Relaxed structures from a DFT study of interstitial H at the Si core of the basal 90° Shockley partial in SiC (P63mc)

They can include metastable forms and reference structures, such as a clean host or a free molecule. Learned potentials proposed many of the starting structures, and made any amorphous part.

The defect in the dipole's cell (C448HSi448, charge +2, net moment 1 μB), relaxed in r2SCAN:
897
Lattice="19.5304 -20.1947 -1.4829 17.7455 20.1947 1.5496 0 0 12.3107" pbc="T T T"
C 7.013 -2.979 -0.085
Si 5.336 -2.253 -0.104
C 19.103 -17.969 -0.034
Si 20.905 -17.344 -0.035
C 20.984 -15.45 -0.011
C 15.686 -15.425 -0.013
Si 17.465 -14.8 -0.008
Si 22.778 -14.826 -0.004
C 17.498 -12.908 0.014
C 22.815 -12.92 0.022
Si 15.736 -12.275 0.015
Si 21.042 -12.287 0.021
Si 26.39 -12.317 0.045
C 10.428 -10.417 0.024
C 15.735 -10.398 0.034
C 21.052 -10.39 0.04
Si 13.962 -9.778 0.034
Si 19.271 -9.761 0.041
Si 24.62 -9.751 0.049
C 8.648 -7.952 0.005
Si 10.42 -7.356 0.038
C 31.825 -5.323 0.031
Si 6.937 -4.852 -0.033
Si 28.186 -4.593 0.027
C 33.754 -2.813 0
C 28.174 -2.611 -0.022
Si 31.998 -2.16 -0.009
C 26.4 -10.395 0.051
C 13.939 -7.901 0.052
C 19.248 -7.864 0.061
C 24.616 -7.829 0.063
C 29.98 -7.832 0.053
Si 15.693 -7.259 0.061
Si 21.018 -7.235 0.067
Si 26.4 -7.185 0.064
C 10.412 -5.508 0.062
C 15.641 -5.376 0.086
C 20.963 -5.34 0.088
C 26.383 -5.251 0.075
Si 12.137 -4.819 0.085
Si 17.385 -4.728 0.092
Si 22.727 -4.702 0.099
C 12.082 -2.934 0.133
C 17.271 -2.835 0.117
C 22.59 -2.802 0.147
Si 15.473 -2.219 0.126
Si 20.761 -2.185 0.129
Si 26.228 -2.078 0.134
C 20.566 -0.301 0.144
Si 18.754 0.327 0.132
Si 10.319 -2.407 0.156
C 15.25 -0.334 0.153
Si 13.421 0.279 0.199
Si 24.019 0.385 0.185
C 25.833 -0.22 0.276
C 9.896 -0.573 0.452
C 8.309 -0.558 1.1
C 29.537 -0.199 1.32
C 4.441 -2.875 1.447
Si 7.891 -2.391 1.441
Si 2.72 -2.213 1.45
C 2.934 -0.317 1.411
Si 4.763 0.294 1.364
Si 31.412 0.404 1.44
C 4.939 2.185 1.429
Si 6.779 2.768 1.438
Si 18.25 -17.331 1.507
C 23.657 -15.47 1.531
C 18.327 -15.441 1.527
Si 14.835 -14.774 1.53
Si 20.112 -14.811 1.532
Si 7.768 -7.349 1.538
C 7.781 -5.494 1.521
C 30.996 -2.756 1.527
Si 34.685 -2.187 1.529
Si 29.197 -2.079 1.504
C 34.88 -0.292 1.493
Si 36.691 0.335 1.501
C 31.577 2.278 1.503
Si 33.365 2.887 1.514
Si 28.172 3.022 1.52
C 6.82 4.677 1.494
C 28.178 4.861 1.543
Si 29.949 5.453 1.539
C 12.209 9.775 1.55
Si 10.434 10.43 1.544
C 15.804 12.308 1.529
C 21.102 12.284 1.533
Si 17.59 12.931 1.527
Si 22.874 12.889 1.534
Si 12.251 12.965 1.53
C 17.65 14.824 1.505
C 22.911 14.764 1.51
Si 14.114 15.48 1.505
Si 19.442 15.452 1.5
C 19.56 17.35 1.469
Si 17.821 17.995 1.471
C 14.855 -12.896 1.551
C 20.151 -12.912 1.555
C 25.488 -12.944 1.576
Si 13.091 -12.27 1.552
Si 18.383 -12.282 1.556
Si 23.713 -12.296 1.567
C 13.087 -10.407 1.569
C 18.387 -10.394 1.576
C 23.725 -10.388 1.583
Si 11.312 -9.805 1.567
Si 16.612 -9.765 1.577
Si 21.942 -9.756 1.583
Si 27.293 -9.752 1.593
C 11.301 -7.946 1.577
C 16.586 -7.876 1.597
C 21.928 -7.849 1.602
C 27.298 -7.817 1.6
Si 13.052 -7.298 1.593
Si 18.348 -7.245 1.603
Si 23.706 -7.214 1.607
Si 29.085 -7.181 1.587
C 13.017 -5.425 1.62
C 18.291 -5.356 1.626
C 23.666 -5.307 1.627
C 29.096 -5.24 1.572
Si 9.542 -4.917 1.602
Si 14.748 -4.753 1.63
Si 20.045 -4.717 1.633
Si 25.446 -4.652 1.631
Si 30.931 -4.668 1.561
C 10.508 2.085 1.648
C 21.249 2.232 1.645
C 26.435 2.384 1.63
Si 12.3 2.769 1.647
Si 17.693 2.84 1.641
Si 22.98 2.887 1.643
C 12.236 4.672 1.604
C 17.612 4.727 1.611
C 22.921 4.763 1.61
Si 8.627 5.286 1.561
Si 14.018 5.331 1.603
Si 19.374 5.369 1.607
Si 24.661 5.436 1.596
C 8.636 7.219 1.554
C 13.992 7.239 1.578
C 19.339 7.259 1.583
C 24.644 7.3 1.578
C 29.953 7.317 1.56
Si 12.205 7.861 1.569
Si 17.557 7.881 1.578
Si 22.868 7.899 1.579
Si 28.18 7.924 1.564
C 17.552 9.771 1.556
C 22.858 9.767 1.562
Si 15.779 10.405 1.55
Si 21.09 10.399 1.555
Si 26.397 10.382 1.566
C 9.558 -3.087 1.667
C 14.647 -2.86 1.662
C 19.921 -2.822 1.661
C 25.358 -2.743 1.668
Si 12.863 -2.26 1.682
Si 18.11 -2.201 1.659
Si 23.482 -2.158 1.674
C 17.913 -0.316 1.672
C 23.23 -0.276 1.719
Si 16.097 0.31 1.684
Si 21.409 0.345 1.683
C 15.934 2.202 1.651
C 12.574 -0.378 1.764
Si 26.558 0.56 1.821
Si 10.702 0.186 1.893
Si 7.493 0.207 2.747
C 5.621 -0.359 2.874
Si 28.906 0.566 2.873
C 19.104 -17.969 3.043
Si 20.905 -17.344 3.042
Si 6.937 -4.852 3.045
C 7.013 -2.979 2.993
Si 5.337 -2.253 2.973
C 32.224 -0.264 2.982
Si 2.079 0.322 2.958
Si 34.043 0.352 3.024
C 7.685 2.106 2.967
C 2.242 2.214 2.981
C 34.203 2.239 3.05
Si 4.058 2.827 2.976
Si 5.931 5.332 3.034
C 14.984 14.839 3.046
C 20.294 14.807 3.043
Si 22.075 15.423 3.04
Si 16.789 15.464 3.04
C 16.905 17.363 3.016
C 15.688 -15.425 3.065
C 20.984 -15.45 3.067
Si 17.466 -14.799 3.07
Si 22.778 -14.826 3.073
C 17.499 -12.908 3.091
C 22.815 -12.92 3.1
Si 15.737 -12.275 3.093
Si 21.042 -12.286 3.098
Si 26.39 -12.317 3.123
C 10.428 -10.416 3.102
C 15.735 -10.397 3.111
C 21.052 -10.39 3.118
C 26.4 -10.395 3.129
Si 13.962 -9.779 3.112
Si 19.271 -9.761 3.119
Si 24.62 -9.751 3.127
C 8.648 -7.952 3.083
C 13.939 -7.902 3.13
C 19.249 -7.863 3.139
C 24.616 -7.829 3.142
C 29.976 -7.827 3.127
Si 10.419 -7.356 3.116
Si 15.693 -7.26 3.139
Si 21.02 -7.233 3.144
Si 26.4 -7.185 3.143
C 10.412 -5.508 3.14
C 31.818 -5.318 3.102
Si 28.186 -4.596 3.114
C 33.74 -2.811 3.069
C 28.177 -2.618 3.081
Si 31.974 -2.157 3.054
C 28.998 2.391 3.053
Si 9.543 2.692 3.139
Si 30.776 2.952 3.054
C 9.527 4.627 3.118
C 14.934 4.71 3.148
C 20.274 4.739 3.15
C 25.549 4.829 3.134
C 30.808 4.815 3.076
Si 11.319 5.295 3.133
Si 16.705 5.355 3.144
Si 22.026 5.387 3.144
Si 27.302 5.47 3.093
C 11.31 7.219 3.11
C 16.671 7.252 3.12
C 21.996 7.269 3.121
C 27.296 7.325 3.101
Si 9.531 7.862 3.094
Si 14.884 7.871 3.114
Si 20.218 7.887 3.118
Si 25.52 7.916 3.113
C 9.538 9.787 3.082
C 14.885 9.771 3.092
C 20.209 9.768 3.098
C 25.512 9.773 3.106
Si 13.109 10.411 3.086
Si 18.44 10.404 3.091
Si 23.738 10.388 3.098
C 13.132 12.325 3.07
C 18.461 12.299 3.069
C 23.741 12.259 3.079
Si 14.927 12.94 3.065
Si 20.238 12.919 3.067
C 15.641 -5.376 3.164
C 20.967 -5.338 3.165
C 26.385 -5.257 3.158
Si 12.137 -4.819 3.163
Si 17.385 -4.729 3.169
Si 22.734 -4.696 3.173
C 12.082 -2.934 3.211
C 17.268 -2.836 3.193
C 22.62 -2.798 3.203
Si 10.319 -2.407 3.234
Si 15.472 -2.219 3.203
Si 20.783 -2.188 3.197
Si 26.252 -2.097 3.209
C 15.249 -0.334 3.23
C 20.576 -0.303 3.214
Si 18.76 0.326 3.206
C 13.242 2.171 3.199
C 18.603 2.216 3.182
C 23.872 2.265 3.187
Si 15.014 2.819 3.183
Si 20.35 2.857 3.178
Si 25.572 2.977 3.183
Si 13.421 0.279 3.277
Si 24.054 0.389 3.262
C 25.926 -0.218 3.369
C 9.896 -0.573 3.53
C 8.309 -0.558 4.178
C 29.623 -0.204 4.406
Si 4.762 0.294 4.441
C 4.441 -2.875 4.524
Si 7.891 -2.391 4.519
Si 2.72 -2.213 4.527
C 2.934 -0.317 4.488
Si 31.434 0.393 4.52
C 4.939 2.185 4.506
Si 6.779 2.768 4.515
C 19.562 17.349 4.545
Si 17.823 17.995 4.546
C 18.01 19.892 4.521
Si 18.252 -17.33 4.585
C 23.657 -15.47 4.608
C 18.329 -15.44 4.605
Si 14.836 -14.774 4.608
Si 20.113 -14.811 4.609
C 14.856 -12.895 4.629
C 20.151 -12.912 4.633
Si 13.092 -12.27 4.631
Si 18.384 -12.282 4.634
Si 23.713 -12.296 4.645
C 13.087 -10.407 4.647
Si 11.313 -9.805 4.644
Si 7.767 -7.349 4.616
C 7.78 -5.494 4.598
Si 30.936 -4.67 4.639
C 31.009 -2.763 4.609
Si 34.688 -2.188 4.597
Si 29.221 -2.071 4.58
C 34.881 -0.292 4.565
Si 36.691 0.335 4.577
C 31.586 2.275 4.582
Si 33.368 2.886 4.593
Si 28.165 3.03 4.622
C 6.82 4.677 4.571
C 28.179 4.868 4.623
Si 8.627 5.286 4.638
Si 29.95 5.456 4.622
C 8.636 7.219 4.632
C 29.954 7.319 4.639
Si 12.204 7.861 4.647
Si 28.18 7.925 4.642
C 12.208 9.776 4.627
C 17.553 9.771 4.634
C 22.858 9.767 4.64
Si 10.432 10.432 4.62
Si 15.779 10.405 4.627
Si 21.09 10.399 4.633
Si 26.397 10.382 4.644
C 15.805 12.307 4.606
C 21.102 12.284 4.611
Si 17.59 12.93 4.604
Si 22.874 12.889 4.612
Si 12.248 12.968 4.604
C 17.652 14.823 4.581
C 22.911 14.764 4.588
Si 14.109 15.481 4.579
Si 19.443 15.452 4.577
C 25.488 -12.944 4.654
C 18.388 -10.394 4.653
C 23.726 -10.387 4.661
Si 16.612 -9.765 4.655
Si 21.942 -9.756 4.661
Si 27.293 -9.751 4.672
C 11.301 -7.946 4.655
C 16.586 -7.876 4.674
C 21.928 -7.849 4.68
C 27.298 -7.816 4.679
Si 13.052 -7.298 4.671
Si 18.348 -7.244 4.68
Si 23.706 -7.213 4.684
Si 29.086 -7.182 4.666
C 13.017 -5.425 4.698
C 18.291 -5.356 4.703
C 23.667 -5.307 4.705
C 29.099 -5.241 4.654
Si 9.542 -4.917 4.68
Si 14.748 -4.753 4.707
Si 20.046 -4.716 4.707
Si 25.447 -4.65 4.708
C 9.558 -3.087 4.744
C 14.647 -2.86 4.74
C 19.923 -2.822 4.727
C 25.362 -2.741 4.748
Si 18.112 -2.201 4.73
Si 23.487 -2.159 4.739
C 17.914 -0.316 4.744
Si 21.415 0.345 4.75
C 10.508 2.085 4.726
C 15.935 2.202 4.727
C 21.249 2.231 4.721
C 26.433 2.389 4.723
Si 12.3 2.769 4.725
Si 17.693 2.84 4.716
Si 22.981 2.885 4.722
C 12.236 4.672 4.681
C 17.612 4.727 4.688
C 22.921 4.762 4.686
Si 14.018 5.331 4.681
Si 19.374 5.369 4.683
Si 24.661 5.435 4.674
C 13.992 7.239 4.656
C 19.339 7.259 4.66
C 24.644 7.3 4.655
Si 17.558 7.881 4.655
Si 22.868 7.898 4.656
Si 12.863 -2.26 4.76
C 12.574 -0.378 4.842
C 23.241 -0.278 4.785
Si 16.097 0.31 4.759
Si 10.702 0.186 4.97
Si 26.639 0.555 4.982
Si 7.493 0.207 5.824
Si 28.847 0.553 5.912
C 5.621 -0.359 5.952
Si 2.078 0.322 6.035
C 7.685 2.106 6.045
C 19.106 -17.969 6.121
Si 20.906 -17.344 6.12
C 15.69 -15.425 6.142
C 20.984 -15.45 6.144
Si 17.466 -14.799 6.148
Si 6.936 -4.851 6.122
C 7.013 -2.979 6.071
C 33.764 -2.816 6.139
Si 5.336 -2.253 6.051
Si 32.013 -2.159 6.119
C 32.248 -0.266 6.063
Si 34.051 0.352 6.103
C 2.242 2.214 6.059
C 34.208 2.24 6.128
C 29.013 2.394 6.13
Si 4.058 2.827 6.053
Si 30.775 2.95 6.132
Si 5.931 5.332 6.111
C 13.133 12.324 6.143
C 18.461 12.299 6.146
Si 14.928 12.94 6.14
Si 20.238 12.919 6.145
C 14.985 14.838 6.118
C 20.294 14.807 6.121
Si 22.075 15.423 6.118
Si 16.789 15.463 6.115
C 16.907 17.363 6.088
Si 22.778 -14.826 6.151
C 17.499 -12.908 6.169
C 22.815 -12.919 6.178
Si 15.737 -12.275 6.171
Si 21.042 -12.287 6.176
Si 26.39 -12.317 6.201
C 10.428 -10.416 6.18
C 15.735 -10.397 6.189
C 21.052 -10.39 6.195
C 26.4 -10.395 6.207
Si 13.962 -9.778 6.189
Si 19.271 -9.761 6.196
Si 24.62 -9.75 6.204
C 8.648 -7.952 6.161
C 13.94 -7.901 6.208
C 19.249 -7.863 6.216
C 24.617 -7.827 6.22
C 29.982 -7.835 6.201
Si 10.419 -7.356 6.193
Si 15.693 -7.259 6.216
Si 21.018 -7.234 6.221
Si 26.401 -7.183 6.222
C 10.412 -5.508 6.217
C 15.641 -5.376 6.241
C 20.964 -5.339 6.243
C 31.828 -5.327 6.174
C 26.385 -5.247 6.24
Si 12.137 -4.819 6.241
Si 17.386 -4.728 6.246
Si 22.729 -4.701 6.246
Si 28.191 -4.59 6.194
C 28.188 -2.606 6.173
Si 9.543 2.692 6.217
C 9.527 4.627 6.196
C 14.934 4.71 6.226
C 20.273 4.74 6.226
C 25.544 4.832 6.215
C 30.813 4.816 6.153
Si 11.319 5.295 6.21
Si 16.706 5.355 6.221
Si 22.024 5.39 6.22
Si 27.299 5.471 6.173
C 11.311 7.219 6.187
C 16.672 7.252 6.197
C 21.995 7.27 6.198
C 27.295 7.326 6.179
Si 9.531 7.861 6.171
Si 14.885 7.871 6.191
Si 20.218 7.887 6.195
Si 25.519 7.917 6.19
C 9.538 9.787 6.159
C 14.885 9.771 6.169
C 20.209 9.768 6.175
C 25.511 9.773 6.183
Si 13.109 10.411 6.162
Si 18.44 10.404 6.169
Si 23.738 10.389 6.176
C 23.74 12.259 6.156
C 12.082 -2.934 6.289
C 17.271 -2.835 6.269
C 22.598 -2.801 6.26
Si 10.319 -2.407 6.312
Si 15.473 -2.219 6.28
Si 20.766 -2.185 6.264
Si 26.234 -2.069 6.287
C 15.251 -0.334 6.307
C 20.571 -0.302 6.282
Si 18.756 0.327 6.278
Si 24.037 0.38 6.345
C 13.243 2.171 6.277
C 18.6 2.217 6.258
C 23.863 2.264 6.268
Si 15.014 2.819 6.261
Si 20.346 2.858 6.253
Si 25.564 2.978 6.257
Si 13.421 0.279 6.354
C 25.835 -0.222 6.458
C 9.896 -0.573 6.608
C 8.309 -0.558 7.255
C 29.635 -0.197 7.472
Si 4.762 0.294 7.519
C 4.44 -2.875 7.602
Si 7.891 -2.391 7.597
Si 2.719 -2.213 7.605
Si 29.334 -2.067 7.607
C 2.932 -0.317 7.566
C 34.887 -0.292 7.646
Si 31.431 0.392 7.59
C 4.938 2.185 7.584
Si 6.779 2.768 7.593
C 6.82 4.677 7.649
C 19.561 17.349 7.623
Si 17.822 17.995 7.623
C 18.009 19.892 7.598
Si 18.252 -17.331 7.663
C 23.657 -15.47 7.686
C 18.329 -15.441 7.683
Si 14.835 -14.776 7.684
Si 20.113 -14.811 7.687
C 14.856 -12.896 7.706
C 20.151 -12.912 7.71
C 25.488 -12.944 7.732
Si 13.092 -12.27 7.707
Si 18.384 -12.282 7.711
Si 23.713 -12.296 7.722
C 13.087 -10.407 7.724
C 18.387 -10.394 7.731
C 23.726 -10.386 7.739
Si 11.313 -9.805 7.722
Si 16.612 -9.765 7.732
Si 21.941 -9.757 7.739
Si 27.294 -9.752 7.749
C 11.301 -7.946 7.733
Si 7.767 -7.349 7.693
Si 13.052 -7.297 7.748
Si 29.095 -7.192 7.737
C 7.78 -5.494 7.676
C 29.118 -5.261 7.719
Si 30.955 -4.679 7.709
C 31.074 -2.774 7.662
Si 34.691 -2.188 7.677
Si 36.693 0.335 7.656
C 31.592 2.275 7.658
Si 33.37 2.885 7.67
Si 28.168 3.023 7.689
C 28.177 4.865 7.7
Si 8.627 5.286 7.716
Si 24.658 5.439 7.75
Si 29.949 5.453 7.697
C 8.636 7.219 7.71
C 13.993 7.238 7.733
C 19.339 7.259 7.737
C 24.642 7.303 7.733
C 29.953 7.318 7.716
Si 12.205 7.86 7.724
Si 17.557 7.881 7.733
Si 22.867 7.9 7.734
Si 28.18 7.925 7.719
C 12.21 9.775 7.704
C 17.552 9.771 7.711
C 22.857 9.768 7.717
Si 10.435 10.429 7.696
Si 15.779 10.405 7.705
Si 21.089 10.399 7.711
Si 26.397 10.382 7.721
C 15.804 12.308 7.683
C 21.102 12.284 7.688
Si 17.59 12.93 7.681
Si 22.873 12.889 7.69
Si 12.253 12.963 7.678
C 17.651 14.824 7.659
C 22.911 14.764 7.666
Si 14.117 15.478 7.653
Si 19.442 15.452 7.654
C 16.586 -7.876 7.752
C 21.927 -7.85 7.758
C 27.302 -7.817 7.756
Si 18.348 -7.244 7.758
Si 23.703 -7.216 7.762
C 13.017 -5.425 7.775
C 18.29 -5.355 7.78
C 23.66 -5.309 7.783
Si 9.542 -4.917 7.758
Si 14.748 -4.752 7.785
Si 20.044 -4.716 7.785
Si 25.437 -4.662 7.788
C 9.558 -3.087 7.822
C 14.648 -2.86 7.817
C 19.923 -2.819 7.806
C 25.296 -2.748 7.803
Si 12.863 -2.26 7.837
Si 18.111 -2.2 7.808
Si 23.398 -2.146 7.799
C 17.915 -0.315 7.821
Si 16.097 0.311 7.836
Si 21.386 0.351 7.827
C 10.509 2.085 7.804
C 15.934 2.203 7.804
C 21.238 2.236 7.798
C 26.428 2.383 7.796
Si 12.301 2.769 7.803
Si 17.692 2.841 7.793
Si 22.968 2.894 7.792
C 12.236 4.672 7.759
C 17.612 4.727 7.765
C 22.916 4.768 7.763
Si 14.019 5.331 7.758
Si 19.374 5.37 7.761
C 12.575 -0.377 7.92
C 23.188 -0.269 7.862
Si 10.702 0.186 8.048
Si 26.611 0.545 8.03
Si 7.493 0.207 8.902
C 5.621 -0.359 9.03
Si 28.838 0.536 8.981
C 7.013 -2.979 9.149
Si 5.336 -2.253 9.129
C 32.248 -0.266 9.14
Si 2.077 0.322 9.115
C 7.685 2.106 9.123
C 2.242 2.214 9.137
Si 4.058 2.827 9.131
C 19.104 -17.969 9.2
Si 20.905 -17.344 9.198
C 20.984 -15.45 9.222
C 15.689 -15.426 9.22
Si 17.465 -14.8 9.225
Si 22.778 -14.827 9.229
C 17.498 -12.908 9.246
Si 15.737 -12.275 9.248
C 8.648 -7.952 9.238
Si 6.936 -4.851 9.2
C 33.762 -2.816 9.225
C 28.488 -2.701 9.205
Si 32.01 -2.157 9.208
H 27.533 -2.122 9.175
Si 34.049 0.351 9.18
C 34.209 2.239 9.206
C 29.009 2.382 9.202
Si 30.772 2.943 9.203
C 30.811 4.812 9.23
Si 5.931 5.332 9.189
Si 27.298 5.471 9.247
Si 9.532 7.861 9.249
C 9.539 9.787 9.237
C 14.885 9.771 9.247
Si 13.109 10.411 9.24
Si 18.439 10.404 9.247
C 13.133 12.324 9.222
C 18.46 12.3 9.224
C 23.74 12.26 9.234
Si 14.928 12.94 9.219
Si 20.237 12.919 9.223
C 14.986 14.838 9.198
C 20.293 14.808 9.199
Si 22.074 15.423 9.196
Si 16.79 15.463 9.194
C 16.908 17.362 9.168
C 22.815 -12.92 9.255
Si 21.042 -12.287 9.254
Si 26.39 -12.317 9.278
C 10.428 -10.417 9.258
C 15.735 -10.398 9.267
C 21.051 -10.39 9.273
C 26.401 -10.395 9.284
Si 13.962 -9.778 9.267
Si 19.271 -9.761 9.274
Si 24.621 -9.75 9.282
C 13.94 -7.901 9.285
C 19.248 -7.864 9.294
C 24.62 -7.824 9.297
C 29.981 -7.832 9.283
Si 10.42 -7.356 9.271
Si 15.693 -7.259 9.294
Si 21.017 -7.235 9.299
Si 26.407 -7.182 9.298
C 10.412 -5.508 9.295
C 15.641 -5.376 9.319
C 20.961 -5.338 9.321
C 31.828 -5.323 9.258
C 26.398 -5.232 9.313
Si 12.137 -4.818 9.318
Si 17.386 -4.728 9.324
Si 22.723 -4.701 9.327
Si 28.233 -4.631 9.262
C 17.272 -2.834 9.348
C 18.598 2.218 9.338
C 23.847 2.282 9.341
Si 9.543 2.692 9.294
Si 15.014 2.819 9.339
Si 20.342 2.86 9.333
Si 25.559 2.981 9.325
C 9.527 4.627 9.273
C 14.934 4.71 9.304
C 20.272 4.741 9.305
C 25.541 4.834 9.289
Si 11.319 5.295 9.288
Si 16.706 5.355 9.299
Si 22.023 5.39 9.299
C 11.311 7.219 9.265
C 16.672 7.252 9.275
C 21.995 7.271 9.276
C 27.294 7.326 9.256
Si 14.885 7.871 9.269
Si 20.217 7.887 9.273
Si 25.519 7.917 9.268
C 20.208 9.769 9.253
C 25.511 9.774 9.261
Si 23.738 10.389 9.254
C 12.083 -2.934 9.366
C 22.593 -2.796 9.358
Si 10.319 -2.407 9.389
Si 15.473 -2.218 9.358
Si 20.757 -2.182 9.351
Si 25.718 -1.979 9.39
C 15.252 -0.333 9.385
C 20.561 -0.298 9.369
Si 13.422 0.279 9.431
Si 18.751 0.328 9.361
Si 23.966 0.416 9.415
C 13.243 2.171 9.354
C 25.767 -0.18 9.525
C 9.896 -0.573 9.685
C 8.309 -0.558 10.333
C 2.933 -0.317 10.644
C 29.639 -0.205 10.551
Si 4.762 0.294 10.597
Si 18.249 -17.331 10.741
C 4.441 -2.875 10.68
Si 7.891 -2.391 10.674
Si 2.719 -2.213 10.683
C 34.876 -0.292 10.73
Si 36.689 0.335 10.737
Si 31.428 0.389 10.662
C 4.939 2.185 10.662
C 31.589 2.272 10.735
Si 6.779 2.768 10.671
Si 33.367 2.885 10.746
C 6.82 4.677 10.727
C 17.65 14.824 10.738
C 22.911 14.764 10.743
Si 14.118 15.479 10.734
Si 19.442 15.452 10.733
C 19.56 17.35 10.702
Si 17.821 17.995 10.703
C 18.007 19.892 10.679
C 23.657 -15.47 10.764
C 18.327 -15.441 10.761
Si 14.835 -14.775 10.761
Si 20.112 -14.811 10.765
C 14.855 -12.896 10.783
C 20.151 -12.912 10.788
C 25.488 -12.944 10.809
Si 13.092 -12.27 10.785
Si 18.383 -12.283 10.789
Si 23.713 -12.296 10.8
C 13.087 -10.407 10.802
C 18.387 -10.394 10.809
C 23.726 -10.386 10.816
Si 11.313 -9.805 10.799
Si 16.612 -9.765 10.81
Si 21.941 -9.757 10.816
Si 27.294 -9.752 10.826
C 11.301 -7.946 10.81
C 16.586 -7.876 10.83
C 21.926 -7.851 10.834
C 27.301 -7.817 10.833
Si 7.767 -7.349 10.771
Si 13.052 -7.297 10.826
Si 18.347 -7.244 10.836
Si 23.702 -7.217 10.839
Si 29.093 -7.19 10.824
C 7.781 -5.494 10.754
C 29.114 -5.255 10.813
Si 9.542 -4.917 10.835
Si 30.952 -4.678 10.799
C 31.061 -2.773 10.777
Si 34.686 -2.188 10.761
Si 29.318 -2.065 10.767
Si 28.165 3.026 10.754
C 12.236 4.672 10.837
C 17.612 4.727 10.844
C 22.916 4.768 10.844
C 28.177 4.867 10.774
Si 8.627 5.286 10.794
Si 14.019 5.331 10.836
Si 19.373 5.37 10.84
Si 24.658 5.438 10.828
Si 29.949 5.454 10.772
C 8.636 7.22 10.787
C 13.993 7.238 10.811
C 19.339 7.26 10.816
C 24.643 7.302 10.811
C 29.953 7.318 10.793
Si 12.205 7.86 10.802
Si 17.557 7.881 10.811
Si 22.867 7.899 10.812
Si 28.18 7.924 10.796
C 12.21 9.775 10.783
C 17.552 9.771 10.789
C 22.857 9.767 10.795
Si 10.435 10.429 10.775
Si 15.779 10.406 10.783
Si 21.089 10.399 10.788
Si 26.397 10.382 10.799
C 15.804 12.309 10.762
C 21.102 12.284 10.766
Si 17.589 12.931 10.759
Si 22.873 12.889 10.768
Si 12.252 12.964 10.759
C 13.017 -5.425 10.853
C 18.29 -5.355 10.859
C 23.658 -5.311 10.859
Si 14.748 -4.752 10.863
Si 20.044 -4.716 10.866
Si 25.434 -4.667 10.862
C 9.558 -3.087 10.899
C 14.648 -2.86 10.895
C 19.922 -2.819 10.891
C 25.277 -2.757 10.943
Si 12.864 -2.26 10.915
Si 18.11 -2.2 10.89
Si 23.389 -2.148 10.929
C 17.913 -0.314 10.904
Si 16.096 0.311 10.916
Si 21.383 0.351 10.917
C 10.509 2.085 10.881
C 15.934 2.203 10.883
C 21.238 2.236 10.879
C 26.424 2.391 10.861
Si 12.301 2.769 10.88
Si 17.692 2.841 10.873
Si 22.968 2.895 10.879
C 12.575 -0.377 10.997
C 23.188 -0.269 10.951
Si 10.702 0.186 11.125
Si 26.608 0.557 11.095
Si 7.493 0.207 11.979
Si 28.827 0.553 12.02
C 5.621 -0.359 12.107
C 32.22 -0.266 12.229
Si 2.078 0.322 12.192
C 7.685 2.106 12.2
C 2.242 2.214 12.215
Si 4.058 2.827 12.209
C 16.905 17.363 12.249
Si 34.041 0.354 12.265
C 34.203 2.24 12.285
C 29.005 2.388 12.272
Si 30.77 2.947 12.274
C 30.81 4.813 12.306
Si 5.931 5.332 12.267
Si 27.301 5.47 12.324
C 11.311 7.219 12.343
C 27.295 7.324 12.334
Si 9.532 7.862 12.327
Si 14.885 7.871 12.347
Si 25.519 7.916 12.346
C 9.539 9.787 12.315
C 14.885 9.771 12.325
C 20.209 9.768 12.331
C 25.512 9.773 12.339
Si 13.109 10.411 12.319
Si 18.439 10.404 12.324
Si 23.738 10.388 12.331
C 13.132 12.326 12.302
C 18.461 12.299 12.302
C 23.741 12.259 12.312
Si 14.927 12.94 12.298
Si 20.238 12.919 12.301
C 14.984 14.839 12.279
C 20.293 14.808 12.277
Si 22.074 15.423 12.273
Si 16.789 15.464 12.273
C 13.243 2.171 12.432
C 18.6 2.217 12.417
C 23.863 2.266 12.418
Si 9.543 2.692 12.372
Si 15.014 2.819 12.417
Si 20.345 2.859 12.414
Si 25.562 2.981 12.394
C 9.527 4.627 12.351
C 14.934 4.71 12.382
C 20.273 4.741 12.384
C 25.545 4.832 12.368
Si 11.319 5.295 12.366
Si 16.706 5.355 12.378
Si 22.024 5.39 12.379
C 16.672 7.252 12.353
C 21.995 7.27 12.355
Si 20.217 7.887 12.352
C 18.009 19.892 13.756
